Relaxed structures from a DFT study of these cases:
- tetrakis(dimethylamido)hafnium adsorbed on a full inhibitor layer of aniline (bound by aniline + OH* → C6H6N* + H2O; 3.9 per nm²) on amorphous Ta2O5 with 4.7 OH per nm²
- the reaction [C6H5N]H* + Hf(NMe2)4 → [C6H5N]Hf(NMe2)3* + HNMe2 (Hf(NMe2)4 = tetrakis(dimethylamido)hafnium) at a full inhibitor layer of aniline (bound by aniline + OH* → C6H6N* + H2O; 3.9 per nm²) on amorphous Ta2O5 with 4.7 OH per nm²
- tetrakis(dimethylamido)hafnium adsorbed on a full inhibitor layer of aniline (bound by aniline + OH* → C6H6N* + H2O; 3.9 per nm²), less one molecule per cell, on amorphous Ta2O5 with 4.7 OH per nm²
- the reaction O-H* + Hf(NMe2)4 → O-Hf(NMe2)3* + HNMe2 (Hf(NMe2)4 = tetrakis(dimethylamido)hafnium) at a full inhibitor layer of aniline (bound by aniline + OH* → C6H6N* + H2O; 3.9 per nm²), less one molecule per cell, on amorphous Ta2O5 with 4.7 OH per nm²
- the reaction [C6H5N]H* + Hf(NMe2)4 → [C6H5N]Hf(NMe2)3* + HNMe2 (Hf(NMe2)4 = tetrakis(dimethylamido)hafnium) at a full inhibitor layer of aniline (bound by aniline + OH* → C6H6N* + H2O; 3.9 per nm²), less one molecule per cell, on amorphous Ta2O5 with 4.7 OH per nm²

They can include metastable forms and reference structures, such as a clean host or a free molecule. Learned potentials proposed many of the starting structures, and made any amorphous part.

A slab (C36H54HfN8O61Ta24), relaxed in r2SCAN+rVV10 with the first 49 atoms held:
184
Lattice="11.1278 0 0 -0.443 11.4116 0 0 0 35" pbc="T T F"
H 3.724 9.519 6
H 2.882 7.387 6.176
O 2.842 9.295 6.318
O 2.924 6.495 6.567
H 0.595 9.244 6.573
H 1.854 0.684 7.546
O 0.745 9.534 7.479
H 6.773 5.905 7.679
O 9.882 7.999 7.74
O 7.698 6.181 7.752
O 4.599 10.291 7.785
O 2.536 0.328 8.125
O 4.84 5.154 8.054
Ta 2.679 9.712 8.248
Ta 3.183 6.081 8.387
O 7.596 0.341 8.471
O 9.711 10.951 8.577
H 5.228 4.593 8.747
O 1.61 5.16 8.701
O 10.525 2.332 8.774
O 10.202 5.142 8.752
Ta 9.133 6.652 8.841
O 3.209 7.957 8.753
Ta 5.841 0.005 9.033
O 1.934 2.64 8.963
Ta 10.502 9.309 9.037
O 4.866 1.625 9.154
Ta 9.224 1.087 9.33
Ta 0.371 3.85 9.551
O 7.918 2.576 9.663
O 1.227 9.525 9.707
Ta 3.028 1.444 9.814
O 8.508 8.423 9.819
O 3.427 10.754 9.916
O -0.254 7.551 10.129
O 3.652 5.793 10.381
O 8.093 5.995 10.474
O 5.946 4.169 10.618
O 5.814 10.594 10.649
Ta 7.89 4.029 10.814
O 9.86 3.814 10.904
O 9.649 0.663 11.041
O 5.704 8.032 10.97
O 10.435 9.963 11.014
O 1.763 1.004 11.234
O 3.557 2.826 11.165
O 1.224 3.877 11.188
Ta 7.494 7.897 11.373
O 2.809 8.551 11.393
Ta 4.324 4.605 11.548
Ta 4.364 9.527 11.541
Ta 0.82 8.424 11.563
Ta -0.275 11.366 12.286
O 1.356 6.818 12.514
O 7.614 9.374 12.539
O 3.805 11.229 12.476
O 11.028 2.003 12.615
O 7.995 3.462 12.583
Ta 1.902 2.718 12.689
O 0.993 9.966 12.734
O 10.268 8.059 12.752
O 2.904 4.656 12.912
O 9.934 5.448 12.948
O 5.385 5.468 12.926
Ta 10.024 3.605 13.04
O 7.713 6.82 13.009
O 4.844 8.968 13.247
O 1.643 0.851 13.71
H 7.967 1.321 13.719
O 3.514 2.363 13.712
O 9.594 10.931 13.654
O 0.774 3.949 13.79
Ta 3.509 0.419 14.033
O 7.539 0.534 14.078
Ta 1.857 5.861 14.114
Ta 9.712 6.966 14.103
Ta 6.525 5.944 14.337
Ta 8.014 10.063 14.295
O 2.981 7.37 14.643
O 9.392 3.311 14.817
H 3.391 4.029 15.047
O 0.205 6.496 14.977
O 8.76 8.473 14.983
O 3.077 10.177 14.99
Ta 4.258 8.657 15.087
H 10.292 1.33 15.23
O 8.344 5.738 15.183
O 4.985 0.918 15.289
O 5.72 7.262 15.28
O 6.187 9.98 15.259
O 6.311 4.311 15.355
N 2.843 4.731 15.543
Ta 6.622 0.444 16.015
H 1.372 2.06 15.986
H 1.517 8.701 16.026
C 10.703 0.912 16.131
Ta 8.01 3.873 16.065
O 7.526 2.067 16.43
N 8.268 10.897 16.382
C 0.844 1.295 16.546
H 4.279 2.812 16.616
C 2.963 4.494 16.894
H 8.037 10.069 16.929
C 9.52 11.386 16.854
C 1.555 8.544 17.093
N 3.99 8.655 17.107
H 10.599 8.197 17.181
C 3.749 3.414 17.347
H 1.66 6.084 17.527
H 9.018 7.082 17.627
C 1.419 0.739 17.682
H 4.78 8.548 17.735
H 4.354 11.356 17.662
N 5.792 0.098 17.819
C 0.384 8.248 17.762
C 2.78 8.586 17.783
N 8.212 4.545 17.856
C 2.288 5.265 17.851
H 2.406 1.048 18.001
C 10.081 10.894 18.038
C 8.072 6.984 18.14
H 10.574 2.36 18.228
C 7.495 5.705 18.239
C 0.232 11.259 18.435
H 10.766 4.079 18.586
H 9.542 10.164 18.63
C 3.828 3.11 18.695
C 7.442 8.069 18.721
H 7.906 9.045 18.692
H 5.777 4.601 18.932
C 6.261 5.57 18.904
H 8.212 0.139 18.962
H 4.42 2.259 19.012
C 10.823 3.07 19.018
C 0.36 8.046 19.137
C 2.402 4.969 19.199
C 2.734 8.48 19.184
C 5.638 11.309 19.158
H 0.739 2.92 19.307
H 0.651 10.814 19.33
C 6.244 7.92 19.415
C 5.646 6.671 19.488
C 3.16 3.889 19.638
H 10.568 7.779 19.643
C 6.956 11.303 19.635
H 3.65 8.571 19.75
H 3.57 11.116 19.723
C 1.545 8.218 19.845
H 1.858 5.576 19.912
H 5.804 8.776 19.908
H 6.517 2.57 20.005
H 4.698 6.53 19.995
Hf 8.604 4.403 20.107
C 4.597 11.085 20.075
N 9.93 2.938 20.161
H 10.252 0.881 20.481
H 3.208 3.647 20.694
H 1.558 8.125 20.925
C 10.254 1.835 21.025
C 7.218 10.966 20.955
C 6.327 2.848 21.051
H 5.304 3.24 21.102
N 9.592 5.8 21.191
H 7.828 6.956 21.235
H 9.311 7.911 21.304
H 8.245 10.923 21.295
C 4.868 10.776 21.398
H 0.133 1.956 21.452
N 7.295 3.821 21.509
H 6.375 1.923 21.637
H 0.256 4.783 21.553
C 8.849 6.964 21.628
H 0.371 6.545 21.723
H 9.533 1.778 21.842
C 6.183 10.686 21.844
C 10.852 5.673 21.89
H 4.046 10.591 22.08
H 8.778 7 22.726
C 7.094 4.18 22.89
H 6.4 10.419 22.871
H 6.113 4.654 23.046
H 10.696 5.592 22.977
H 7.867 4.873 23.222
H 7.13 3.291 23.537

A slab (C32H56HfN8O62Ta24), relaxed in r2SCAN+rVV10 with the first 49 atoms held:
183
Lattice="11.1278 0 0 -0.443 11.4116 0 0 0 32.5" pbc="T T F"
H 3.724 9.519 6
H 2.882 7.387 6.176
O 2.842 9.295 6.318
O 2.924 6.495 6.567
H 0.595 9.244 6.573
H 1.854 0.684 7.546
O 0.745 9.534 7.479
H 6.773 5.905 7.679
O 9.882 7.999 7.74
O 7.698 6.181 7.752
O 4.599 10.291 7.785
O 2.536 0.328 8.125
O 4.84 5.154 8.054
Ta 2.679 9.712 8.248
Ta 3.183 6.081 8.387
O 7.596 0.341 8.471
O 9.711 10.951 8.577
H 5.228 4.593 8.747
O 1.61 5.16 8.701
O 10.525 2.332 8.774
O 10.202 5.142 8.752
Ta 9.133 6.652 8.841
O 3.209 7.957 8.753
Ta 5.841 0.005 9.033
O 1.934 2.64 8.963
Ta 10.502 9.309 9.037
O 4.866 1.625 9.154
Ta 9.224 1.087 9.33
Ta 0.371 3.85 9.551
O 7.918 2.576 9.663
O 1.227 9.525 9.707
Ta 3.028 1.444 9.814
O 8.508 8.423 9.819
O 3.427 10.754 9.916
O -0.254 7.551 10.129
O 3.652 5.793 10.381
O 8.093 5.995 10.474
O 5.946 4.169 10.618
O 5.814 10.594 10.649
Ta 7.89 4.029 10.814
O 9.86 3.814 10.904
O 9.649 0.663 11.041
O 5.704 8.032 10.97
O 10.435 9.963 11.014
O 1.763 1.004 11.234
O 3.557 2.826 11.165
O 1.224 3.877 11.188
Ta 7.494 7.897 11.373
O 2.809 8.551 11.393
Ta 4.324 4.605 11.549
Ta 0.819 8.415 11.564
Ta 4.367 9.517 11.552
Ta -0.264 11.357 12.278
O 1.352 6.804 12.482
O 7.633 9.37 12.543
O 3.809 11.186 12.526
O -0.056 1.988 12.583
O 7.999 3.496 12.575
Ta 1.931 2.701 12.697
O 1.007 9.972 12.73
O 10.276 8.057 12.753
O 2.916 4.626 12.942
O 5.385 5.473 12.912
Ta 10.066 3.597 12.961
O 9.966 5.436 12.964
O 7.723 6.81 12.999
O 4.833 8.91 13.254
O 3.559 2.326 13.686
O 9.615 10.957 13.659
O 1.655 0.858 13.782
O 0.776 3.921 13.793
H 8.061 1.33 13.885
Ta 3.523 0.409 14.079
O 7.548 0.547 14.12
Ta 1.84 5.854 14.104
Ta 9.711 6.973 14.113
Ta 6.535 5.918 14.322
Ta 8.039 10.079 14.31
O 9.355 3.117 14.693
O 2.942 7.346 14.651
O 0.201 6.518 14.976
O 8.736 8.457 14.98
O 8.374 5.664 15.128
Ta 4.245 8.624 15.086
O 3.103 10.138 15.065
O 6.195 9.976 15.204
H 10.77 0.923 15.315
H 3.197 3.964 15.343
O 6.336 4.296 15.34
O 5.717 7.219 15.279
O 4.944 0.907 15.359
N 2.697 4.798 15.645
Ta 8.079 3.765 15.921
Ta 6.594 0.373 16.053
C 10.658 1.033 16.382
O 7.447 2.057 16.423
N 8.289 10.902 16.366
H 1.116 2.466 16.53
C 2.779 4.946 17.016
H 1.819 9.632 16.978
H 8.071 10.115 16.977
C 9.667 0.313 17.051
C 0.369 1.898 17.077
H 1.659 6.789 17.085
N 4.272 8.562 17.126
H 3.92 3.142 17.306
H 6.982 6.302 17.404
H 5.064 8.039 17.487
N 8.85 4.397 17.62
C 2.179 6.036 17.666
C 3.445 3.986 17.801
O 5.682 11.3 17.793
H 9.511 3.745 18.046
C 7.84 6.581 18.005
C 2.251 9.636 17.97
C 8.861 5.652 18.24
C 3.534 9.098 18.171
H 7.121 8.569 18.349
H 5.045 10.822 18.342
C 9.554 0.47 18.44
C 0.251 2.054 18.455
C 7.916 7.855 18.55
H 6.034 2.791 18.784
H 0.538 10.549 18.853
H 0.921 2.721 18.988
C 2.246 6.156 19.045
C 1.526 10.143 19.037
H 8.321 11.355 18.965
C 10.401 1.326 19.132
C 9.919 6.01 19.083
C 3.482 4.103 19.181
H 10.717 5.299 19.269
H 7.574 2.216 19.422
C 8.982 8.216 19.366
H 1.796 7.021 19.518
C 4.05 9.087 19.481
C 6.712 2.86 19.649
C 9.972 7.278 19.64
H 7.064 3.892 19.719
H 5.023 8.638 19.663
H 3.994 3.352 19.775
C 2.882 5.188 19.816
H 9.039 9.208 19.795
H 4.76 0.994 20.075
H 10.288 1.435 20.206
H 10.803 7.544 20.283
C 2.044 10.124 20.33
C 3.308 9.587 20.544
H 6.34 0.388 20.605
H 6.698 6.648 20.736
C 5.549 1.12 20.835
N 6.06 2.472 20.878
H 2.924 5.273 20.895
H 5.11 5.999 21.162
H 1.468 10.52 21.158
H 3.727 9.552 21.543
C 6.059 6.353 21.581
H 5.115 0.834 21.802
H 3.016 2.098 21.941
H 1.878 3.448 21.999
H 8.662 6.03 22.121
H 5.843 7.263 22.165
N 6.689 5.329 22.392
C 2.655 2.916 22.571
Hf 5.736 3.547 22.569
H 8.129 1.748 22.881
C 7.96 5.764 22.925
N 3.74 3.794 22.952
H 2.529 5.517 23.216
H 2.164 2.472 23.45
H 8.413 4.972 23.525
H 7.851 6.653 23.566
C 3.273 4.906 23.754
C 7.79 1.709 23.921
H 4.105 5.564 24.023
N 6.596 2.509 24.096
H 7.616 0.652 24.176
H 8.615 2.063 24.558
H 2.796 4.568 24.687
C 6.11 2.456 25.457
H 5.2 3.053 25.566
H 5.871 1.427 25.766
H 6.853 2.844 26.17

A slab (C32H56HfN8O62Ta24), relaxed in r2SCAN+rVV10 with the first 49 atoms held:
183
Lattice="11.1278 0 0 -0.443 11.4116 0 0 0 32.5" pbc="T T F"
H 3.724 9.519 6
H 2.882 7.387 6.176
O 2.842 9.295 6.318
O 2.924 6.495 6.567
H 0.595 9.244 6.573
H 1.854 0.684 7.546
O 0.745 9.534 7.479
H 6.773 5.905 7.679
O 9.882 7.999 7.74
O 7.698 6.181 7.752
O 4.599 10.291 7.785
O 2.536 0.328 8.125
O 4.84 5.154 8.054
Ta 2.679 9.712 8.248
Ta 3.183 6.081 8.387
O 7.596 0.341 8.471
O 9.711 10.951 8.577
H 5.228 4.593 8.747
O 1.61 5.16 8.701
O 10.525 2.332 8.774
O 10.202 5.142 8.752
Ta 9.133 6.652 8.841
O 3.209 7.957 8.753
Ta 5.841 0.005 9.033
O 1.934 2.64 8.963
Ta 10.502 9.309 9.037
O 4.866 1.625 9.154
Ta 9.224 1.087 9.33
Ta 0.371 3.85 9.551
O 7.918 2.576 9.663
O 1.227 9.525 9.707
Ta 3.028 1.444 9.814
O 8.508 8.423 9.819
O 3.427 10.754 9.916
O -0.254 7.551 10.129
O 3.652 5.793 10.381
O 8.093 5.995 10.474
O 5.946 4.169 10.618
O 5.814 10.594 10.649
Ta 7.89 4.029 10.814
O 9.86 3.814 10.904
O 9.649 0.663 11.041
O 5.704 8.032 10.97
O 10.435 9.963 11.014
O 1.763 1.004 11.234
O 3.557 2.826 11.165
O 1.224 3.877 11.188
Ta 7.494 7.897 11.373
O 2.809 8.551 11.393
Ta 4.324 4.605 11.55
Ta 0.819 8.414 11.565
Ta 4.367 9.517 11.552
Ta -0.265 11.357 12.279
O 1.354 6.806 12.489
O 7.632 9.37 12.543
O 3.809 11.187 12.524
O -0.056 1.988 12.581
O 8 3.496 12.575
Ta 1.932 2.699 12.697
O 1.006 9.972 12.731
O 10.275 8.057 12.752
O 2.916 4.626 12.943
O 5.385 5.473 12.914
Ta 10.068 3.598 12.958
O 9.969 5.437 12.964
O 7.722 6.81 12.999
O 4.835 8.91 13.253
O 3.558 2.324 13.686
O 9.612 10.957 13.659
O 1.652 0.856 13.78
O 0.777 3.92 13.794
H 8.054 1.329 13.877
Ta 3.52 0.405 14.078
O 7.544 0.546 14.118
Ta 1.838 5.85 14.108
Ta 9.711 6.974 14.112
Ta 6.535 5.919 14.324
Ta 8.036 10.079 14.309
O 9.356 3.112 14.689
O 2.942 7.341 14.655
O 0.199 6.519 14.979
O 8.735 8.457 14.978
O 8.375 5.663 15.125
Ta 4.244 8.619 15.084
O 3.098 10.132 15.052
O 6.194 9.975 15.208
H 10.754 0.932 15.309
H 3.211 3.97 15.335
O 6.339 4.297 15.341
O 5.719 7.219 15.287
O 4.94 0.901 15.361
N 2.703 4.796 15.647
Ta 8.084 3.762 15.916
Ta 6.59 0.373 16.056
C 10.653 1.029 16.379
O 7.447 2.056 16.418
N 8.283 10.899 16.366
H 1.117 2.455 16.526
H 1.724 9.43 16.879
C 2.81 4.94 17.017
H 8.064 10.111 16.975
C 9.669 0.302 17.05
C 0.375 1.882 17.075
H 1.612 6.73 17.124
N 4.255 8.595 17.124
H 4.041 3.19 17.269
H 7.023 6.305 17.383
H 5.076 8.15 17.521
N 8.88 4.386 17.606
C 2.179 5.999 17.689
C 3.539 4.007 17.78
O 5.679 11.319 17.802
C 2.14 9.546 17.871
H 9.55 3.733 18.017
C 7.872 6.567 18.006
C 3.462 9.138 18.122
C 8.885 5.63 18.245
H 4.997 10.902 18.348
C 9.575 0.439 18.442
H 7.143 8.545 18.387
C 0.275 2.019 18.457
C 7.935 7.827 18.584
H 0.345 10.376 18.666
H 6.184 2.978 18.865
C 1.36 10.069 18.889
H 0.953 2.676 18.991
H 8.35 11.313 18.97
C 10.433 1.282 19.135
C 9.921 5.964 19.125
C 2.274 6.115 19.067
C 3.607 4.12 19.16
H 10.713 5.247 19.313
C 8.98 8.165 19.437
C 3.956 9.27 19.433
H 7.6 2.102 19.457
H 1.8 6.959 19.556
C 6.865 2.876 19.725
H 4.172 3.398 19.738
C 9.962 7.22 19.713
H 4.962 8.924 19.657
H 7.41 3.821 19.823
C 2.972 5.172 19.815
H 9.025 9.146 19.893
H 4.736 1.247 20.093
H 10.338 1.372 20.212
C 1.859 10.194 20.184
H 5.34 6.653 20.279
H 10.778 7.469 20.381
C 3.16 9.784 20.449
H 6.921 5.915 20.578
H 6.214 0.464 20.66
C 5.505 1.278 20.884
H 3.047 5.262 20.892
N 6.171 2.556 20.955
H 1.24 10.604 20.973
C 6.103 6.47 21.051
H 6.522 7.444 21.354
H 3.566 9.86 21.452
H 9.945 3.539 21.594
H 5.014 1.042 21.831
H 8.828 2.238 22.055
N 5.57 5.748 22.187
H 3.782 6.881 22.279
C 9.309 3.154 22.408
Hf 6.314 3.874 22.516
H 9.576 5.789 22.455
H 3.727 3.287 22.817
N 8.315 4.128 22.81
C 4.609 6.536 22.921
H 9.977 2.887 23.241
C 8.938 5.362 23.245
H 5.072 7.439 23.35
H 8.18 6.105 23.5
H 4.183 5.958 23.744
C 3.961 2.933 23.835
H 3.632 1.885 23.888
N 5.376 3.08 24.118
H 9.575 5.206 24.129
H 3.333 3.517 24.525
C 5.737 2.614 25.434
H 5.515 1.544 25.564
H 6.805 2.759 25.603
H 5.19 3.156 26.219

A slab (C32H56HfN8O62Ta24), relaxed in r2SCAN+rVV10 with the first 49 atoms held:
183
Lattice="11.1278 0 0 -0.443 11.4116 0 0 0 32.5" pbc="T T F"
H 3.724 9.519 6
H 2.882 7.387 6.176
O 2.842 9.295 6.318
O 2.924 6.495 6.567
H 0.595 9.244 6.573
H 1.854 0.684 7.546
O 0.745 9.534 7.479
H 6.773 5.905 7.679
O 9.882 7.999 7.74
O 7.698 6.181 7.752
O 4.599 10.291 7.785
O 2.536 0.328 8.125
O 4.84 5.154 8.054
Ta 2.679 9.712 8.248
Ta 3.183 6.081 8.387
O 7.596 0.341 8.471
O 9.711 10.951 8.577
H 5.228 4.593 8.747
O 1.61 5.16 8.701
O 10.525 2.332 8.774
O 10.202 5.142 8.752
Ta 9.133 6.652 8.841
O 3.209 7.957 8.753
Ta 5.841 0.005 9.033
O 1.934 2.64 8.963
Ta 10.502 9.309 9.037
O 4.866 1.625 9.154
Ta 9.224 1.087 9.33
Ta 0.371 3.85 9.551
O 7.918 2.576 9.663
O 1.227 9.525 9.707
Ta 3.028 1.444 9.814
O 8.508 8.423 9.819
O 3.427 10.754 9.916
O -0.254 7.551 10.129
O 3.652 5.793 10.381
O 8.093 5.995 10.474
O 5.946 4.169 10.618
O 5.814 10.594 10.649
Ta 7.89 4.029 10.814
O 9.86 3.814 10.904
O 9.649 0.663 11.041
O 5.704 8.032 10.97
O 10.435 9.963 11.014
O 1.763 1.004 11.234
O 3.557 2.826 11.165
O 1.224 3.877 11.188
Ta 7.494 7.897 11.373
O 2.809 8.551 11.393
Ta 4.324 4.605 11.55
Ta 0.819 8.414 11.566
Ta 4.366 9.517 11.552
Ta -0.264 11.356 12.279
O 1.353 6.806 12.488
O 7.631 9.37 12.543
O 3.809 11.187 12.524
O -0.055 1.988 12.583
O 8 3.497 12.575
Ta 1.933 2.699 12.697
O 1.006 9.971 12.731
O 10.275 8.057 12.752
O 2.916 4.626 12.943
O 5.384 5.473 12.914
Ta 10.069 3.598 12.957
O 9.969 5.437 12.964
O 7.722 6.809 12.998
O 4.835 8.911 13.253
O 3.558 2.325 13.687
O 9.613 10.957 13.659
O 1.654 0.857 13.78
O 0.777 3.921 13.793
H 8.052 1.33 13.873
Ta 3.521 0.405 14.079
O 7.544 0.546 14.117
Ta 1.839 5.85 14.108
Ta 9.711 6.973 14.113
Ta 6.536 5.918 14.323
Ta 8.036 10.08 14.309
O 9.357 3.114 14.688
O 2.944 7.34 14.655
O 0.201 6.52 14.978
O 8.735 8.457 14.978
O 8.376 5.664 15.125
Ta 4.246 8.619 15.084
O 3.1 10.133 15.052
O 6.195 9.976 15.208
H 10.75 0.938 15.306
H 3.197 3.962 15.339
O 6.341 4.297 15.34
O 5.721 7.219 15.286
O 4.942 0.903 15.36
N 2.695 4.793 15.65
Ta 8.086 3.763 15.916
Ta 6.592 0.374 16.056
C 10.651 1.034 16.375
O 7.449 2.057 16.42
N 8.285 10.9 16.365
H 1.111 2.465 16.52
H 1.723 9.424 16.874
C 9.671 0.304 17.049
C 2.798 4.937 17.019
H 8.068 10.112 16.975
C 0.372 1.89 17.07
H 1.619 6.74 17.118
N 4.255 8.591 17.124
H 4.005 3.171 17.279
H 7.048 6.332 17.365
H 5.071 8.139 17.525
N 8.881 4.39 17.607
C 2.176 6.005 17.686
C 3.511 3.996 17.787
O 5.68 11.319 17.801
C 2.14 9.547 17.866
H 9.546 3.732 18.021
C 7.89 6.581 18.002
C 3.461 9.139 18.12
C 8.89 5.632 18.25
H 5 10.898 18.348
C 9.579 0.441 18.441
H 7.174 8.562 18.383
C 0.276 2.025 18.452
C 7.957 7.836 18.588
H 0.345 10.384 18.655
H 6.161 3.001 18.861
C 1.36 10.077 18.879
H 0.954 2.683 18.985
H 8.357 11.312 18.971
C 10.437 1.286 19.133
C 9.918 5.952 19.144
C 2.269 6.123 19.064
C 3.577 4.113 19.166
H 10.701 5.227 19.338
H 7.569 2.104 19.443
C 3.955 9.278 19.431
H 1.803 6.974 19.55
C 8.994 8.16 19.456
C 6.843 2.882 19.718
H 4.131 3.385 19.748
C 9.964 7.204 19.739
H 4.96 8.932 19.657
H 7.397 3.821 19.824
C 2.955 5.176 19.817
H 9.043 9.139 19.917
H 4.73 1.252 20.052
H 10.343 1.375 20.209
C 1.858 10.21 20.175
H 5.354 6.647 20.255
H 10.774 7.442 20.418
C 3.158 9.8 20.443
H 6.929 5.904 20.569
H 6.186 0.462 20.663
C 5.476 1.281 20.863
N 6.146 2.557 20.946
H 3.03 5.269 20.893
C 6.11 6.464 21.034
H 1.238 10.626 20.96
H 6.531 7.438 21.334
H 3.563 9.882 21.446
H 9.937 3.51 21.64
H 4.958 1.053 21.798
H 8.8 2.216 22.067
N 5.565 5.751 22.169
H 3.772 6.878 22.23
C 9.281 3.125 22.438
Hf 6.288 3.87 22.509
H 9.563 5.76 22.493
H 3.689 3.292 22.798
N 8.288 4.104 22.826
C 4.595 6.545 22.883
H 9.93 2.845 23.282
C 8.911 5.334 23.273
H 5.051 7.455 23.303
H 8.153 6.081 23.519
H 4.162 5.978 23.711
C 3.919 2.937 23.815
H 3.591 1.887 23.866
N 5.333 3.084 24.105
H 9.532 5.172 24.165
H 3.29 3.518 24.505
C 5.683 2.627 25.427
H 5.441 1.563 25.566
H 6.753 2.755 25.597
H 5.144 3.186 26.206

A slab (C32H56HfN8O62Ta24), relaxed in r2SCAN+rVV10 with the first 49 atoms held:
183
Lattice="11.1278 0 0 -0.443 11.4116 0 0 0 32.5" pbc="T T F"
H 3.724 9.519 6
H 2.882 7.387 6.176
O 2.842 9.295 6.318
O 2.924 6.495 6.567
H 0.595 9.244 6.573
H 1.854 0.684 7.546
O 0.745 9.534 7.479
H 6.773 5.905 7.679
O 9.882 7.999 7.74
O 7.698 6.181 7.752
O 4.599 10.291 7.785
O 2.536 0.328 8.125
O 4.84 5.154 8.054
Ta 2.679 9.712 8.248
Ta 3.183 6.081 8.387
O 7.596 0.341 8.471
O 9.711 10.951 8.577
H 5.228 4.593 8.747
O 1.61 5.16 8.701
O 10.525 2.332 8.774
O 10.202 5.142 8.752
Ta 9.133 6.652 8.841
O 3.209 7.957 8.753
Ta 5.841 0.005 9.033
O 1.934 2.64 8.963
Ta 10.502 9.309 9.037
O 4.866 1.625 9.154
Ta 9.224 1.087 9.33
Ta 0.371 3.85 9.551
O 7.918 2.576 9.663
O 1.227 9.525 9.707
Ta 3.028 1.444 9.814
O 8.508 8.423 9.819
O 3.427 10.754 9.916
O -0.254 7.551 10.129
O 3.652 5.793 10.381
O 8.093 5.995 10.474
O 5.946 4.169 10.618
O 5.814 10.594 10.649
Ta 7.89 4.029 10.814
O 9.86 3.814 10.904
O 9.649 0.663 11.041
O 5.704 8.032 10.97
O 10.435 9.963 11.014
O 1.763 1.004 11.234
O 3.557 2.826 11.165
O 1.224 3.877 11.188
Ta 7.494 7.897 11.373
O 2.809 8.551 11.393
Ta 4.325 4.606 11.549
Ta 0.825 8.419 11.562
Ta 4.368 9.525 11.552
Ta -0.269 11.357 12.288
O 1.352 6.804 12.49
O 7.626 9.366 12.547
O 3.816 11.197 12.508
O -0.056 1.984 12.592
O 8.003 3.49 12.574
Ta 1.944 2.697 12.707
O 1.003 9.979 12.731
O 10.288 8.068 12.765
Ta 10.082 3.609 12.947
O 2.924 4.631 12.949
O 5.389 5.483 12.904
O 9.964 5.448 12.957
O 7.737 6.812 12.995
O 4.867 8.938 13.243
O 3.573 2.325 13.674
O 9.591 10.938 13.673
O 1.656 0.866 13.789
H 7.911 1.262 13.78
O 0.781 3.93 13.795
Ta 3.534 0.403 14.074
O 7.478 0.463 14.102
Ta 1.835 5.852 14.105
Ta 9.706 6.98 14.11
Ta 6.542 5.929 14.313
Ta 8.005 10.083 14.305
O 2.98 7.365 14.565
O 9.379 3.156 14.682
O 0.203 6.509 14.978
O 8.72 8.449 14.981
O 3.05 10.126 15.021
O 8.368 5.679 15.141
Ta 4.253 8.636 15.075
H 10.527 1.076 15.341
O 6.329 4.295 15.317
H 3.612 4.366 15.327
O 5.724 7.213 15.281
O 6.128 9.917 15.314
O 4.908 0.857 15.395
N 2.786 4.867 15.653
Ta 8.074 3.755 15.89
Ta 6.547 0.321 16.165
H 1.479 8.645 16.168
O 7.428 2.04 16.328
C 10.444 1.123 16.415
N 8.237 10.833 16.383
H 0.67 2.77 16.593
H 2.745 1.877 17.011
C 2.81 4.981 17.038
H 8.018 10.033 16.975
C 9.583 0.25 17.081
C 0.036 2.071 17.131
N 4.013 8.473 17.095
H 4.947 4.824 17.212
H 0.68 5.228 17.223
C 1.569 8.495 17.235
H 7.502 6.626 17.393
H 10.58 8.461 17.517
H 3.242 11.155 17.523
H 4.4 2.072 17.596
N 8.855 4.301 17.611
H 4.821 8.274 17.676
C 4.015 4.912 17.759
C 1.617 5.134 17.761
C 2.84 8.398 17.834
O 6.086 0.053 17.91
C 3.404 1.737 17.874
H 9.481 3.56 17.942
C 0.421 8.391 18.004
H 0.932 11.314 17.965
N 3.426 0.328 18.318
H 6.444 2.657 18.375
C 7.926 6.431 18.373
C 9.538 0.279 18.479
C -0.065 2.142 18.517
C 8.678 5.27 18.594
H 3.034 2.358 18.69
C 1.648 11.336 18.787
H 8.442 10.995 18.993
H 0.517 2.875 19.063
C 4.017 4.941 19.146
C 1.631 5.14 19.146
C 10.264 1.22 19.189
C 2.899 8.192 19.22
H 7.118 8.218 19.241
H 1.699 10.359 19.249
H 7.887 2.566 19.385
C 6.809 2.784 19.392
C 7.72 7.329 19.413
C 0.491 8.198 19.38
H 1.766 0.643 19.53
H 6.702 3.841 19.666
H 4.959 4.893 19.68
H 0.696 5.262 19.68
H 3.873 8.052 19.674
Hf 5.133 0.21 19.885
C 2.823 5.028 19.852
C 9.228 5.049 19.864
H 9.789 4.138 20.04
C 1.743 8.093 19.978
H 10.715 8.109 19.969
H 10.206 1.236 20.273
N 6.097 1.937 20.312
C 8.258 7.093 20.675
H 7.73 0.042 20.769
H 2.824 5.047 20.935
C 9.018 5.95 20.891
H 7.766 9.762 20.872
N 5.658 10.11 20.884
H 3.724 2.713 21.004
H 1.82 7.91 21.045
H 2.085 2.064 21.172
C 7.025 10.493 21.221
N 3.66 0.635 21.282
H 5.803 8.055 21.4
C 3.13 1.959 21.518
H 8.088 7.786 21.487
H 4.195 8.752 21.55
C 6.413 2.286 21.682
C 5.254 8.967 21.672
H 1.375 11.098 21.748
H 7.496 2.214 21.879
H 6.117 3.324 21.901
H 9.442 5.755 21.87
H 2.799 10.066 21.867
C 2.443 11.082 22.03
H 7.152 10.599 22.31
H 5.893 1.629 22.381
H 3.122 2.198 22.594
H 5.429 9.145 22.745
H 2.49 11.283 23.112
